Relaxed surfaces of BeIn6Se4As4 (P-42m)

Miller indices refer to the conventional cell with roughly a = 5.9 Å, c = 11.7 Å. A slab's termination, or an adsorbate's site, needn't be the most stable one. Unless it was free, the lattice is the bulk crystal's, which may come from another functional.

A (102) slab (12 As, 3 Be, 18 In and 12 Se atoms), relaxed in r2SCAN+rVV10 with the first 15 atoms held:
45
Lattice="5.9938 0 0 0 16.4412 0 0 0 25.1731" pbc="T T F"
Se 4.563 9.435 11.272
In 0 11.631 11.323
As 4.485 13.767 11.424
Be 0 7.701 11.515
In 0 15.921 11.515
As 4.485 1.635 11.606
In 0 3.77 11.706
Se 4.563 5.967 11.757
Se 1.431 7.349 13.23
In 2.997 9.446 13.374
As 1.509 11.597 13.461
In 2.997 13.736 13.566
As 1.509 15.876 13.67
In 2.997 1.585 13.757
Se 1.431 3.682 13.901
As 4.274 1.813 6.992
Se 4.676 10.322 7.071
As 4.225 6.091 7.199
Se 4.585 13.811 7.21
In 5.613 16.182 7.723
In 5.575 3.953 7.834
Be 5.702 11.981 7.83
In 5.552 8.167 8.039
Se 1.442 11.666 9.089
In 2.941 13.783 9.312
In 3.076 1.743 9.381
As 1.575 16.014 9.374
As 1.526 3.847 9.558
In 3.055 5.996 9.578
Se 1.44 8.078 9.814
Se 4.651 5.093 15.297
In 0.078 7.269 15.539
As 4.514 9.393 15.499
Be 0.034 3.296 15.696
In 0.012 11.548 15.688
As 4.531 13.725 15.694
Se 4.525 1.615 15.876
In 0.024 15.937 15.874
In 2.616 5.139 16.882
In 2.578 9.37 17.224
In 2.511 13.559 17.349
Se 1.34 3.061 17.4
As 1.357 7.192 17.837
Se 1.545 15.813 17.921
As 1.24 11.431 18.041
